Relaxed structures from a DFT study of an ordered monolayer of the thiol C12H26S (R-SH → RS* + H*, R = dodecyl, H* on a surface anion) on bare α-Al2O3(0001)

They can include metastable forms, forms that only their symmetry keeps from distorting, and reference structures, such as a clean host or a free molecule. Many lattices were held, and may come from another functional. Learned potentials proposed many of the starting structures, and made any amorphous part.

A slab (8 Al, 12 C, 26 H, 12 O and 1 S atoms), relaxed in rev-vdW-DF2 with the first 5 atoms held:
59
Lattice="4.4914 -1.5559 0 -0.8983 4.6676 0 0 0 42" pbc="T T F"
Al 0.001 0 1
O 2.917 -0.966 1.137
O 1.299 1.069 1.137
O 3.871 1.453 1.137
Al 0.899 2.593 2.002
Al 2.697 0.518 2.299
O -0.213 1.618 3.287
O 2.297 2.111 3.303
O 0.62 4.046 3.308
Al 4.489 -1.552 4.181
Al 0.907 2.593 4.638
O 3.135 -1.069 5.509
O 1.088 0.962 5.516
O 3.867 1.623 5.489
Al 2.656 0.513 6.436
Al -0.853 4.585 6.781
O 1.596 -0.505 7.578
O 2.498 1.946 7.636
O 4.201 -0.084 7.882
Al 1.061 2.635 8.351
H 3.668 -0.309 8.707
S 1.406 3.366 10.411
H 3.037 1.587 10.726
C 2.223 2.004 11.337
H 1.478 1.209 11.494
H 4.433 -1.398 12.496
C 2.767 2.494 12.671
H -0.314 2.432 12.881
H 1.961 2.976 13.254
C 3.369 1.343 13.474
H 2.601 0.558 13.61
H 0.199 4.089 14.711
C -0.581 3.315 14.841
H 0.801 1.667 15.044
H 3.104 2.238 15.429
C -0.006 2.143 15.632
H 3.704 -0.188 15.747
H 1.313 3.3 16.903
C 0.527 2.528 17.011
H 1.901 0.871 17.206
H -0.282 3.003 17.599
C 1.086 1.341 17.789
H 0.299 0.567 17.88
H 2.393 2.47 19.095
C 1.6 1.702 19.181
H 2.959 0.035 19.378
H 0.785 2.176 19.762
H 1.346 -0.266 20.026
C 2.139 0.503 19.955
H 3.433 1.61 21.295
C 2.635 0.845 21.359
H 3.989 -0.822 21.559
H 1.815 1.314 21.936
C 3.158 -0.365 22.127
H 1.466 3.535 22.168
C 3.621 -0.031 23.544
H -0.063 2.278 23.532
H 4.002 -0.922 24.067
H 2.792 0.384 24.142

A slab (8 Al, 12 C, 26 H, 12 O and 1 S atoms), relaxed in rev-vdW-DF2 with the first 5 atoms held:
59
Lattice="4.4914 -1.5559 0 -0.8983 4.6676 0 0 0 42" pbc="T T F"
Al 0.001 0 1
O 2.917 -0.966 1.137
O 1.299 1.069 1.137
O 3.871 1.453 1.137
Al 0.899 2.593 2.002
Al 2.698 0.518 2.301
O -0.214 1.619 3.289
O 2.296 2.109 3.305
O 0.619 4.046 3.308
Al 4.488 -1.552 4.183
Al 0.908 2.593 4.639
O 3.133 -1.071 5.506
O 1.086 0.958 5.518
O 3.867 1.625 5.492
Al 2.654 0.513 6.431
Al -0.852 4.578 6.786
O 1.605 -0.501 7.595
O 2.488 1.95 7.638
O 4.19 -0.077 7.848
Al 1.05 2.628 8.369
H 3.621 -0.226 8.648
S 1.108 3.171 10.499
H 0.787 0.812 10.973
H 2.421 1.35 11.437
C 1.353 1.62 11.457
H -0.194 2.19 12.843
C 0.844 1.809 12.882
H -0.609 4.408 13.13
H 1.442 2.584 13.399
H 1.901 0.123 13.741
C 0.865 0.508 13.681
H 3.755 -0.482 15.019
C 0.288 0.66 15.088
H 3.254 1.716 15.292
H 0.877 1.406 15.655
H 0.368 3.601 15.948
C -0.656 4.017 15.868
H 2.213 3.018 17.187
C 3.234 2.599 17.266
H 2.596 0.544 17.447
H 0.224 0.226 17.848
C 3.179 1.281 18.032
H -0.291 2.417 18.107
C 2.58 1.407 19.432
H 1.556 1.822 19.359
H 1.944 -0.65 19.61
H 3.162 2.144 20.016
H 3.558 -0.334 20.249
C 2.534 0.084 20.191
H 0.929 0.606 21.549
C 1.957 0.198 21.601
H 0.437 2.808 21.78
H 2.544 0.935 22.181
H 2.062 3.128 22.384
C 1.037 3.539 22.353
C 0.49 3.654 23.775
H -0.544 4.04 23.775
H 0.484 2.679 24.287
H 1.999 -0.32 24.377

A slab (8 Al, 12 C, 26 H, 12 O and 1 S atoms), relaxed in rev-vdW-DF2 with the first 5 atoms held:
59
Lattice="4.4914 -1.5559 0 -0.8983 4.6676 0 0 0 42" pbc="T T F"
Al 0.001 0 1
O 2.917 -0.966 1.137
O 1.299 1.069 1.137
O 3.871 1.453 1.137
Al 0.899 2.593 2.002
Al 2.694 0.518 2.299
O -0.218 1.625 3.305
O 2.297 2.109 3.306
O 0.61 4.043 3.287
Al 0.005 0.001 4.181
Al 0.894 2.585 4.638
O 3.066 -1.05 5.488
O 1.103 0.932 5.507
O -0.611 3.246 5.519
Al 2.709 0.555 6.439
Al 3.497 3.112 6.78
O 4.039 -0.024 7.621
O 2.357 1.987 7.598
O 1.439 -0.474 7.869
Al 0.845 2.439 8.365
H 1.539 0.104 8.678
S 0.747 1.802 10.473
H 2.872 -0.829 10.969
H 2.925 2.391 11.382
C 1.921 2.844 11.432
C 1.429 2.98 12.869
H 0.379 3.327 12.854
H 3.189 0.269 13.152
H 1.422 1.99 13.362
H 4.216 -1.05 13.72
C 3.165 -0.703 13.68
C 2.639 -0.494 15.1
H 1.577 -0.184 15.052
H 3.426 1.501 15.326
H 1.749 3.211 15.647
C 3.427 0.547 15.887
H -0.003 1.792 15.946
H 1.826 1.094 17.234
C 2.888 0.788 17.296
H -0.828 4.35 17.504
H 2.895 -0.162 17.863
C 3.668 1.844 18.073
H 0.239 3.095 18.137
H 2.064 2.401 19.414
C 3.125 2.092 19.479
H 0.313 0.982 19.684
H 3.127 1.142 20.047
H 1.378 -0.276 20.314
C 0.316 0.034 20.254
H 3.219 -0.949 21.61
C 4.278 -1.268 21.665
H 0.574 2.286 21.863
H 3.382 2.453 22.236
C 0.588 1.337 22.43
H 1.647 1.023 22.465
H 3.518 0.357 23.845
C 0.077 1.575 23.849
H 0.124 0.649 24.447
H 0.673 2.342 24.37

A slab (24 Al, 24 C, 52 H, 36 O and 2 S atoms), relaxed in rev-vdW-DF2 with the first 15 atoms held:
138
Lattice="2.6948 7.7793 0 -5.3896 6.2234 0 0 0 42" pbc="T T F"
Al -0.897 4.668 1
Al -5.389 6.224 1
Al -1.796 9.335 1
O -0.621 3.009 1.137
O -2.472 5.258 1.137
O 0.401 5.737 1.137
O -4.091 7.293 1.137
O -1.519 7.677 1.137
O 1.121 8.369 1.137
O -3.37 9.925 1.137
O -0.498 10.404 1.137
O -2.417 12.344 1.137
Al 0.899 2.594 2.002
Al -3.592 4.149 2.002
Al 0.001 7.261 2.002
Al -1.793 2.07 2.301
Al 1.794 5.189 2.301
Al -2.694 6.747 2.301
O -0.228 1.626 3.303
O -2.189 3.686 3.296
O 0.62 4.045 3.285
O -3.883 5.597 3.305
O -1.131 6.281 3.323
O 1.412 6.785 3.316
O -3.1 8.328 3.279
O -0.284 8.732 3.326
O -2 10.949 3.3
Al 0.004 0.024 4.227
Al -0.863 4.652 4.193
Al -1.837 9.308 4.21
Al -3.588 4.151 4.511
Al 0.887 2.591 4.663
Al -0.014 7.281 4.668
O -0.652 3.251 5.495
O 0.221 5.636 5.478
O -4.277 7.19 5.493
O -1.527 7.939 5.498
O 1.329 8.235 5.546
O -3.177 9.827 5.454
O -0.647 10.439 5.617
O -2.364 12.518 5.584
O -2.402 5.095 5.651
Al -1.744 2.041 6.523
Al 1.768 5.106 6.469
Al -2.709 6.837 6.616
Al -0.825 4.755 6.82
Al 0.007 0.128 6.881
Al -1.805 9.347 6.886
Al -3.645 4.225 7.078
O 0.643 4.245 7.634
O -1.25 6.284 7.602
O -0.235 8.94 7.649
O -2.212 10.944 7.633
O -0.357 1.661 7.687
O -2.054 3.633 7.734
O -3.89 5.829 7.688
O -2.96 8.286 7.7
O 1.512 6.752 7.823
Al -4.453 8.891 8.421
Al -0.186 7.382 8.458
H 1.96 6.278 8.565
H -1.921 3.36 8.669
H -1.223 5.059 9.972
H -2.567 6.194 10.279
S 0.791 3.302 10.531
S -0.377 7.239 10.633
C -1.592 5.838 10.654
H -5.194 6.394 11.12
H -2.351 3.317 11.31
H -3.242 7.823 11.607
H -0.92 1.355 11.812
C -4.248 8.233 11.787
C 0.086 0.915 11.933
H -3.678 4.365 11.85
C -1.697 5.245 12.048
C -2.646 4.046 12.092
H -0.69 4.928 12.371
H 2.008 6.1 12.727
H -4.189 8.812 12.726
H -2.034 6.017 12.765
H -0.719 9.221 12.802
C -5.216 6.451 13.302
H 0.835 7.273 13.314
H -1.945 10.347 13.388
C -2.626 3.353 13.454
H -4.193 6.061 13.465
C 1.852 6.881 13.497
C -0.92 9.977 13.585
H -1.599 2.986 13.656
H 0.017 0.996 14.087
H -2.836 4.103 14.243
H 1.069 4.343 14.312
H -1.666 7.403 14.375
H -0.128 5.514 14.875
C 1.908 6.251 14.889
H -2.889 8.551 14.929
C -0.868 9.321 14.965
C 0.889 5.125 15.077
C -1.867 8.18 15.138
H -2.463 12.087 15.085
H 0.157 8.944 15.155
H 1.729 7.034 15.653
H -1.055 10.089 15.741
H 0.127 2.565 15.877
H -2.613 5.625 15.905
H -1.102 3.717 16.411
H -3.854 6.763 16.434
C 0.921 4.49 16.467
C -1.838 7.542 16.527
C -0.082 3.348 16.634
C -2.837 6.394 16.67
H -0.816 7.173 16.742
H -3.447 10.341 16.68
H 0.717 5.268 17.228
H -2.049 8.316 17.292
H 1.884 8.558 17.429
H -0.884 11.602 17.37
H 0.626 9.683 17.949
H -2.155 12.718 17.866
C -0.062 2.718 18.027
C -2.849 5.735 18.05
C -3.842 4.575 18.138
C -1.044 1.557 18.183
H -1.832 5.37 18.295
H -4.427 8.589 18.254
H -0.29 3.496 18.783
H -3.094 6.492 18.82
H 0.937 6.731 19.007
H -0.343 7.86 19.507
H -1.901 10.841 19.526
C -1.194 11.687 19.511
C 1.668 8.706 19.577
C 0.692 7.539 19.717
H -0.001 0.585 19.807
H -2.897 3.522 19.799
H -1.265 1.703 20.328
H -1.511 12.401 20.289
H 0.713 7.108 20.73

A slab (24 Al, 24 C, 52 H, 36 O and 2 S atoms), relaxed in rev-vdW-DF2 with the first 15 atoms held:
138
Lattice="2.6948 7.7793 0 -5.3896 6.2234 0 0 0 42" pbc="T T F"
Al -0.897 4.668 1
Al -5.389 6.224 1
Al -1.796 9.335 1
O -0.621 3.009 1.137
O -2.472 5.258 1.137
O 0.401 5.737 1.137
O -4.091 7.293 1.137
O -1.519 7.677 1.137
O 1.121 8.369 1.137
O -3.37 9.925 1.137
O -0.498 10.404 1.137
O -2.417 12.344 1.137
Al 0.899 2.594 2.002
Al -3.592 4.149 2.002
Al 0.001 7.261 2.002
Al -1.792 2.072 2.301
Al 1.793 5.186 2.3
Al -2.691 6.745 2.301
O -0.218 1.632 3.278
O -2.193 3.676 3.304
O 0.626 4.052 3.299
O -3.888 5.594 3.298
O -1.119 6.28 3.314
O 1.416 6.774 3.322
O -3.093 8.332 3.289
O -0.286 8.731 3.327
O -1.999 10.943 3.299
Al -0.003 0.047 4.205
Al -0.876 4.654 4.216
Al -1.829 9.314 4.206
Al -3.589 4.144 4.512
Al 0.901 2.602 4.663
Al 0.02 7.269 4.667
O -0.62 3.221 5.485
O 0.178 5.626 5.525
O -4.269 7.171 5.458
O -1.517 7.884 5.5
O 1.346 8.254 5.493
O -3.147 9.825 5.501
O -2.351 5.125 5.585
O -2.311 12.459 5.603
O -0.677 10.421 5.664
Al 1.742 5.167 6.502
Al -2.749 6.806 6.491
Al -1.712 2.035 6.634
Al -0.793 4.599 6.852
Al -5.369 6.231 6.864
Al -1.765 9.226 6.852
Al -3.5 4.15 7.081
O -3.795 5.772 7.641
O 1.569 6.639 7.608
O -0.23 8.833 7.65
O -0.315 1.528 7.693
O -1.982 3.571 7.683
O 0.719 4.168 7.654
O -2.946 8.207 7.675
O -2.117 10.858 7.737
O -1.206 6.206 7.805
Al -4.469 8.788 8.416
Al 0.205 7.339 8.46
H -1.789 5.975 8.567
H -2.424 10.9 8.673
H -3.496 11.586 10.05
H -2.613 13.154 10.135
H -3.333 6.937 10.501
S 0.97 2.915 10.589
C 2.028 6.292 10.63
S 0.4 7.183 10.642
C -3.766 7.567 11.299
H -1.555 10.6 11.319
H -3.484 4.401 11.562
H -4.624 7.024 11.728
H -1.888 8.424 11.907
C -1.525 11.476 11.996
C -2.908 12.134 12.03
H -1.794 5.912 12.263
C -2.721 7.863 12.367
H 1.746 5.214 12.47
H 0.429 9.587 12.703
H -2.884 13.029 12.68
H -1.62 3.426 12.971
C -2.17 6.606 13.038
H -3.166 8.531 13.128
C 0.373 10.457 13.385
C -1.045 11.029 13.377
H -0.26 7.5 13.46
H -2.983 6.08 13.573
H -0.047 5.011 13.822
H -1.749 10.278 13.782
C -1.032 6.925 14.005
H -1.092 11.89 14.074
H -0.306 0.889 14.209
H 0.249 2.549 14.462
C -0.381 5.694 14.628
C -1.871 2.272 14.788
H -1.405 7.59 14.808
C -0.429 1.773 14.866
H 1.546 6.616 14.922
H -1.132 5.13 15.214
H 0.147 9.271 15.182
H -3.563 10.373 15.363
H -1.985 3.139 15.47
C 0.806 6.05 15.519
H -3.774 6.303 15.783
H -3.282 7.984 16.015
C 1.499 4.848 16.158
C -0.006 1.418 16.292
H 0.467 6.739 16.317
C -3.942 7.194 16.42
H -1.985 12.059 16.393
H 2.026 8.404 16.684
H 0.772 4.289 16.778
H -1.613 9.603 16.805
H -0.172 2.298 16.943
C -2.687 11.466 17.012
H -1.884 5.569 17.326
H -1.421 7.256 17.555
C -1.937 10.282 17.618
H -2.725 3.502 17.799
H -3.024 12.142 17.823
C -3.522 6.874 17.855
C -2.057 6.453 17.969
H 0.357 8.834 18.247
H -4.17 6.075 18.262
H -2.627 9.695 18.253
C -0.718 10.697 18.44
H -3.698 7.76 18.494
C 0.046 9.524 19.053
H -0.725 2.761 19.228
H -1.041 11.384 19.247
H -0.554 5.865 19.447
C -1.621 6.139 19.398
H -0.635 8.947 19.704
H -2.2 5.3 19.815
C -1.422 2.179 19.854
H -1.775 7.008 20.058
H -0.869 1.314 20.251
H -1.709 2.817 20.707

A slab (24 Al, 24 C, 52 H, 36 O and 2 S atoms), relaxed in rev-vdW-DF2 with the first 15 atoms held:
138
Lattice="1.7966 12.4468 0 -4.4914 1.5559 0 0 0 42" pbc="T T F"
Al -4.49 1.556 1
Al -0.897 4.668 1
Al -1.796 9.335 1
O -1.574 0.59 1.137
O -3.192 2.625 1.137
O -0.621 3.009 1.137
O -2.472 5.258 1.137
O 0.401 5.737 1.137
O -1.519 7.677 1.137
O 1.121 8.369 1.137
O -0.498 10.404 1.137
O -2.417 12.344 1.137
Al -3.592 4.149 2.002
Al 0.001 7.261 2.002
Al -0.897 11.929 2.002
Al -1.798 2.071 2.304
Al -2.692 6.746 2.295
Al 0.9 9.855 2.302
O -0.218 1.624 3.306
O -2.192 3.673 3.306
O -3.875 5.601 3.307
O -1.117 6.284 3.294
O -3.091 8.328 3.293
O -0.282 8.711 3.29
O -2.008 10.961 3.301
O 0.501 11.455 3.292
O -1.181 13.387 3.315
Al -0.899 4.674 4.184
Al -1.788 9.333 4.192
Al 1.786 12.444 4.191
Al -3.591 4.153 4.614
Al 0.01 7.27 4.622
Al -0.906 11.923 4.654
O -3.371 2.552 5.526
O -0.612 3.211 5.53
O -2.289 5.168 5.533
O 0.193 5.638 5.509
O -1.501 7.882 5.489
O -3.155 9.803 5.46
O -0.644 10.295 5.504
O -2.455 12.563 5.508
O 0.402 12.909 5.539
Al -2.71 6.82 6.433
Al 0.927 9.769 6.437
Al -1.814 2.048 6.538
Al -0.864 4.658 6.775
Al -1.739 9.352 6.821
Al 1.788 12.442 6.782
O -2.991 1.126 7.626
O -2.903 8.237 7.633
O -0.212 8.909 7.646
O -2.157 10.917 7.614
O -0.418 1.509 7.692
O -1.979 3.595 7.716
O -3.807 5.816 7.666
O -1.215 6.247 7.73
Al -3.595 4.123 7.8
O 0.632 11.384 7.891
Al 0.177 7.377 8.38
Al -1.032 12.019 8.394
H -1.742 6.158 8.56
H 1.102 11.042 8.708
H 0.452 4.883 9.896
S -0.238 7.146 10.54
H -1.75 9.957 10.474
S -1.602 12.399 10.495
C 0.23 5.381 10.852
H -1.784 4.588 10.97
H -0.306 2.588 11.176
C -1.471 10.712 11.23
H -3.332 6.951 11.443
H -0.41 10.558 11.491
C -0.876 4.649 11.604
C -0.468 3.244 12.058
H 1.076 9.067 12.148
H -2.005 8.427 12.282
H -2.47 2.507 12.436
H -1.163 5.245 12.491
C -2.36 10.543 12.456
H -3.99 4.856 12.589
H -0.99 0.524 12.7
C -1.511 2.608 12.979
C -2.113 9.172 13.091
H -2.167 11.353 13.181
C -1.108 1.242 13.535
H 0.32 7.107 13.503
H -1.138 9.177 13.615
H -1.701 3.299 13.825
H -2.709 6.609 13.764
H -0.116 1.318 14.024
C -3.206 8.692 14.043
H -1.326 13.11 14.053
H 0.141 11.053 14.277
C -0.332 13.151 14.539
C -2.887 7.307 14.607
H -3.338 9.412 14.873
H -0.43 5.089 14.953
C 0.017 11.775 15.108
H -3.397 4.657 15.231
H -1.93 7.35 15.162
H -2.233 1.425 15.374
C 0.523 5.167 15.512
H -2.013 11.186 15.573
H 1 11.825 15.615
H -0.521 9.159 15.878
C -3.587 5.354 16.072
C -1.035 11.249 16.087
H 0.326 5.865 16.35
H -1.105 3.09 16.456
H -2.626 5.439 16.617
H -4.031 2.691 16.707
C -0.69 9.889 16.693
H -1.173 11.986 16.903
C -0.145 3.189 16.999
H -2.717 9.234 17.087
H 0.272 9.962 17.237
H -1.181 7.273 17.467
C -4.217 3.384 17.553
C -1.763 9.345 17.637
H -0.341 3.884 17.84
H -1.725 1.12 17.98
H -3.248 3.487 18.078
H 1.633 11.604 18.146
C -1.383 8.006 18.271
H -1.963 10.085 18.437
C -0.75 1.203 18.498
H -3.415 7.321 18.679
H -0.431 8.123 18.821
C 1.465 12.272 19.012
C -2.456 7.453 19.208
H -0.919 1.882 19.358
H -3.847 1.464 19.525
H -0.544 11.553 19.466
H -2.167 6.475 19.625
C 0.44 11.641 19.954
H -2.636 8.139 20.052
H 0.747 10.631 20.273
H 0.306 12.253 20.861

A slab (16 Al, 12 C, 26 H, 24 O and 1 S atoms), relaxed in rev-vdW-DF2 with the first 10 atoms held:
79
Lattice="2.6948 7.7793 0 -4.4914 1.5559 0 0 0 42" pbc="T T F"
Al -4.49 1.556 1
Al -0.897 4.668 1
O -1.574 0.59 1.137
O -3.192 2.625 1.137
O -0.621 3.009 1.137
O -2.472 5.258 1.137
O 0.401 5.737 1.137
O -1.519 7.677 1.137
Al -3.592 4.149 2.002
Al 0.001 7.261 2.002
Al -1.791 2.083 2.303
Al 1.794 5.179 2.302
O -0.239 1.614 3.321
O -2.212 3.671 3.281
O 0.596 4.071 3.313
O -1.095 6.284 3.297
O 1.436 6.785 3.321
O -0.27 8.703 3.302
Al -4.448 1.564 4.237
Al -0.947 4.647 4.226
Al 0.024 7.255 4.516
Al 0.87 2.614 4.673
O -3.392 2.526 5.482
O -0.641 3.275 5.512
O -2.287 5.175 5.459
O 0.258 5.769 5.617
O -1.43 7.851 5.571
O 1.246 8.191 5.641
Al -2.7 6.637 6.526
Al -1.788 2.191 6.661
Al -4.42 1.731 6.875
Al -0.92 4.659 6.936
Al -0.039 7.317 7.083
O -2.954 1.153 7.67
O -0.357 1.664 7.68
O -2.129 3.639 7.692
O 0.635 4.268 7.692
O -1.291 6.263 7.652
O 1.567 6.738 7.711
Al 0.88 2.687 8.477
H 1.723 6.474 8.645
H -0.508 0.254 9.945
H -2.359 2.182 10.001
H -1.226 8.222 10.372
S 0.898 2.626 10.676
C -1.597 9.214 10.71
C -3.101 2.397 10.783
H 0.241 6.854 11.196
H 1.363 5.522 11.517
H -2.582 2.292 11.749
C 0.991 6.483 11.925
C 2.149 7.476 12.028
H -0.914 0.679 12.381
H -1.599 5.574 12.47
H -0.46 4.267 12.767
H -1.628 8.676 12.795
C -0.838 5.217 13.189
C 0.309 6.222 13.269
H -3.379 4.23 13.726
H -0.06 7.181 13.684
H -2.195 2.956 14.05
H 1.069 5.857 13.986
C -2.617 3.898 14.457
C -1.504 4.943 14.538
H -1.916 5.887 14.948
H -0.666 1.321 14.986
H -3.957 1.614 15.277
H -0.738 4.607 15.266
C 0.107 0.987 15.705
C -3.288 3.604 15.798
H 0.776 2.984 16.208
H 0.27 7.657 16.236
H -2.522 3.275 16.527
H 1.501 6.415 16.551
C 1.07 7.356 16.933
C -0.554 0.662 17.045
H -0.999 1.584 17.463
H -4.268 1.9 17.764
H 0.602 7.139 17.906

A slab (16 Al, 12 C, 26 H, 24 O and 1 S atoms), relaxed in rev-vdW-DF2 with the first 10 atoms held:
79
Lattice="2.6948 7.7793 0 -4.4914 1.5559 0 0 0 42" pbc="T T F"
Al -4.49 1.556 1
Al -0.897 4.668 1
O -1.574 0.59 1.137
O -3.192 2.625 1.137
O -0.621 3.009 1.137
O -2.472 5.258 1.137
O 0.401 5.737 1.137
O -1.519 7.677 1.137
Al -3.592 4.149 2.002
Al 0.001 7.261 2.002
Al -1.791 2.083 2.304
Al 1.794 5.18 2.302
O -0.24 1.612 3.324
O -2.214 3.669 3.279
O 0.595 4.071 3.309
O -1.096 6.286 3.295
O 1.436 6.788 3.323
O -0.27 8.704 3.305
Al -4.446 1.563 4.242
Al -0.947 4.646 4.217
Al 0.022 7.257 4.519
Al 0.867 2.613 4.675
O -3.398 2.528 5.491
O -0.646 3.272 5.506
O -2.285 5.176 5.45
O 0.256 5.769 5.604
O -1.436 7.857 5.571
O 1.235 8.191 5.663
Al -2.698 6.646 6.507
Al -1.789 2.196 6.675
Al -4.424 1.741 6.894
Al -0.92 4.667 6.913
Al -0.037 7.33 7.098
O -1.293 6.268 7.641
O -2.96 1.162 7.689
O -0.355 1.676 7.692
O -2.122 3.65 7.692
O 0.636 4.275 7.657
O 1.564 6.745 7.73
Al 0.889 2.705 8.467
H 1.703 6.427 8.65
H -0.407 4.808 9.991
H 1.924 5.7 10.521
S 0.923 2.844 10.653
H 0.082 7.39 10.798
C 0.143 4.503 10.894
C 1.157 5.559 11.316
H -0.615 4.373 11.681
C 0.502 6.891 11.697
H -0.388 0.323 11.773
H -2.287 1.919 12.02
H 1.729 5.177 12.182
H -0.365 6.679 12.353
C 1.451 7.844 12.424
C -1.921 1.351 12.898
H -0.099 2.479 13.123
H -2.109 4.053 13.307
H 1.879 7.313 13.299
H -2.82 1.095 13.493
C -0.997 2.246 13.723
C -1.654 3.549 14.183
H 0.172 4.707 14.18
H -1.744 6.333 14.414
H -0.628 1.684 14.605
H -2.495 3.326 14.868
C -0.675 4.505 14.865
C -1.301 5.831 15.298
H 0.532 6.983 15.282
H -1.337 8.633 15.55
H -0.229 4.006 15.749
H -2.147 5.632 15.984
C -0.308 6.777 15.974
C -0.924 8.101 16.428
H -1.76 1.463 16.513
H 0.141 6.266 16.848
H -1.788 7.894 17.087
C -2.624 1.226 17.155
H -3.086 2.179 17.459
H 0.46 8.514 18.063

A slab (16 Al, 12 C, 26 H, 24 O and 1 S atoms), relaxed in rev-vdW-DF2 with the first 10 atoms held:
79
Lattice="2.6948 7.7793 0 -4.4914 1.5559 0 0 0 42" pbc="T T F"
Al -4.49 1.556 1
Al -0.897 4.668 1
O -1.574 0.59 1.137
O -3.192 2.625 1.137
O -0.621 3.009 1.137
O -2.472 5.258 1.137
O 0.401 5.737 1.137
O -1.519 7.677 1.137
Al -3.592 4.149 2.002
Al 0.001 7.261 2.002
Al -1.791 2.083 2.305
Al 1.794 5.18 2.302
O -0.24 1.612 3.323
O -2.214 3.669 3.28
O 0.594 4.07 3.31
O -1.096 6.286 3.294
O 1.436 6.787 3.322
O -0.27 8.704 3.305
Al -4.447 1.563 4.241
Al -0.948 4.646 4.221
Al 0.022 7.255 4.516
Al 0.867 2.615 4.675
O -2.285 5.177 5.449
O -3.399 2.53 5.491
O -0.646 3.273 5.511
O 0.257 5.767 5.607
O -1.435 7.856 5.57
O 1.235 8.19 5.658
Al -2.696 6.641 6.507
Al -1.796 2.204 6.679
Al 0.063 0.186 6.89
Al -0.91 4.669 6.924
Al -0.036 7.335 7.088
O -1.288 6.273 7.645
O -2.963 1.165 7.684
O -0.369 1.67 7.696
O -2.126 3.664 7.691
O 0.647 4.272 7.667
O 1.563 6.746 7.724
Al 0.873 2.689 8.472
H 1.699 6.43 8.642
H -1.678 5.51 10.23
S 0.749 2.672 10.653
H 1.036 5.69 10.656
C -2.381 5.409 11.074
H -1.111 7.954 11.35
C 1.557 5.206 11.511
H 1.558 8.024 11.838
H -1.816 4.94 11.896
C -1.882 7.701 12.105
H 0.764 5.035 12.263
C 1.996 7.43 12.665
H -3.353 2.337 12.776
H -1.348 7.167 12.916
H -0.812 2.348 13.109
H 1.15 7.164 13.329
C -4.203 2.081 13.435
C -0.35 1.812 13.959
H -3.016 4.523 13.962
H -3.778 1.5 14.278
H -0.471 4.562 14.272
H -1.176 1.563 14.652
C 0.64 2.744 14.655
H -2.663 6.793 15.044
C 0.016 4.058 15.131
H -0.074 6.849 15.432
H -3.392 3.779 15.519
C 1.025 5.01 15.773
H -0.798 3.84 15.85
H 2.236 7.477 16.204
C 0.414 6.32 16.276
H -2.359 1.334 16.636
H 1.524 4.495 16.618
C 1.436 7.25 16.931
H -0.396 6.094 16.997
C -1.867 0.775 17.45
H 1.929 6.714 17.764
H -1.099 1.433 17.89
H 0.065 8.358 18.222

A slab (16 Al, 12 C, 26 H, 24 O and 1 S atoms), relaxed in rev-vdW-DF2 with the first 10 atoms held:
79
Lattice="2.6948 7.7793 0 -4.4914 1.5559 0 0 0 42" pbc="T T F"
Al -4.49 1.556 1
Al -0.897 4.668 1
O -1.574 0.59 1.137
O -3.192 2.625 1.137
O -0.621 3.009 1.137
O -2.472 5.258 1.137
O 0.401 5.737 1.137
O -1.519 7.677 1.137
Al -3.592 4.149 2.002
Al 0.001 7.261 2.002
Al -1.796 2.072 2.302
Al -2.692 6.744 2.299
O -0.21 1.623 3.297
O -2.188 3.669 3.306
O 0.62 4.044 3.308
O -1.116 6.285 3.296
O 1.396 6.777 3.297
O -0.287 8.718 3.3
Al -0.006 0.003 4.198
Al -0.895 4.669 4.185
Al -3.586 4.139 4.62
Al 0.004 7.271 4.634
O -1.373 0.477 5.484
O -3.362 2.53 5.53
O -0.605 3.201 5.528
O -2.284 5.156 5.532
O 0.186 5.629 5.512
O -1.523 7.869 5.488
Al 1.766 5.225 6.434
Al -1.797 2.022 6.523
Al -0.862 4.638 6.781
Al -1.786 9.277 6.81
O -2.952 1.093 7.647
O 1.552 6.628 7.637
O -0.415 1.467 7.703
O -1.979 3.569 7.706
O 0.683 4.221 7.668
Al -3.597 4.086 7.831
O -1.216 6.225 7.754
Al 0.173 7.369 8.411
H -1.776 6.108 8.555
H -0.877 4.375 9.878
H 1.484 5.378 10.11
S -0.05 7.199 10.607
H 0.258 3.416 10.837
C -0.315 4.37 10.829
C 0.689 5.521 10.856
H -2.861 3.209 11.027
H 1.194 5.566 11.835
H -1.701 2.223 11.909
C -2.264 3.175 11.964
C -1.289 4.352 12.005
H -1.847 5.307 12.032
H -0.295 0.413 12.259
H -0.712 4.312 12.95
H -0.893 8.796 13.134
C -4.168 1.958 13.179
H 0.713 2.534 13.214
C -3.204 3.144 13.17
H 0.496 7.015 13.534
H -2.593 3.123 14.093
H 1.731 6.03 14.336
C -0.587 0.38 14.408
C 1.148 6.969 14.428
H -1.171 1.32 14.454
H -1.365 5.788 14.813
H 0.035 0.365 15.325
H -0.108 4.772 15.529
C -0.683 5.706 15.682
C 0.277 6.896 15.683
H -0.301 7.835 15.783
H -3.184 4.472 16.1
H 0.929 6.842 16.577
H -1.92 3.441 16.806
C -2.47 4.389 16.936
C -1.512 5.581 16.961
H -2.084 6.515 17.116
H -0.83 5.492 17.827
H -3.054 4.314 17.867
